Relaxed crystal structures

SrCuP (P63/mmc), relaxed in PBEsol:
{"group": "P6_3/mmc", "cell": {"a": 4.058, "c": 8.44}, "sites": [["Sr", "2a", 0, 0, 0], ["Cu", "2c", "1/3", "2/3", 0.25], ["P", "2d", "1/3", "2/3", 0.75]]}

BaMgCu2P2 (P-3m1), relaxed in r2SCAN:
{"group": "P-3m1", "cell": {"a": 4.064, "c": 7.853}, "sites": [["Mg", "1a", 0, 0, 0], ["Ba", "1b", 0, 0, 0.5], ["Cu", "2d", "1/3", "2/3", 0.1782], ["P", "2d", "1/3", "2/3", 0.7886]]}

BaScCu2P2 (P-3m1), relaxed in r2SCAN:
{"group": "P-3m1", "cell": {"a": 3.953, "c": 8.403}, "sites": [["Sc", "1a", 0, 0, 0], ["Ba", "1b", 0, 0, 0.5], ["Cu", "2d", "1/3", "2/3", 0.2039], ["P", "2d", "1/3", "2/3", 0.7965]]}

NaLa2Cu3P3 (P63/mmc), relaxed in r2SCAN:
{"group": "P6_3/mmc", "cell": {"a": 4.043, "c": 24.667}, "sites": [["Na", "2a", 0, 0, 0], ["La", "4e", 0, 0, 0.1614], ["Cu", "2c", "1/3", "2/3", 0.25], ["P", "2d", "1/3", "2/3", 0.75], ["Cu", "4f", "1/3", "2/3", 0.921], ["P", "4f", "1/3", "2/3", 0.0838]]}

NaLaCu2P2 (P63/mmc), relaxed in r2SCAN:
{"group": "P6_3/mmc", "cell": {"a": 4.028, "c": 16.32}, "sites": [["Na", "2a", 0, 0, 0], ["La", "2b", 0, 0, 0.25], ["Cu", "4f", "1/3", "2/3", 0.8796], ["P", "4f", "1/3", "2/3", 0.1275]]}

MgCuP (P63/mmc), relaxed in r2SCAN:
{"group": "P6_3/mmc", "cell": {"a": 3.901, "c": 7.043}, "sites": [["Mg", "2a", 0, 0, 0], ["Cu", "2c", "1/3", "2/3", 0.25], ["P", "2d", "1/3", "2/3", 0.75]]}

NaLa2Cu3P3 (P63/mcm), relaxed in r2SCAN:
{"group": "P6_3/mcm", "cell": {"a": 6.94, "c": 8.448}, "sites": [["Na", "2b", 0, 0, 0], ["La", "4d", "1/3", "2/3", 0], ["Cu", "6g", 0.327, 0, 0.25], ["P", "6g", 0.6625, 0, 0.25]]}
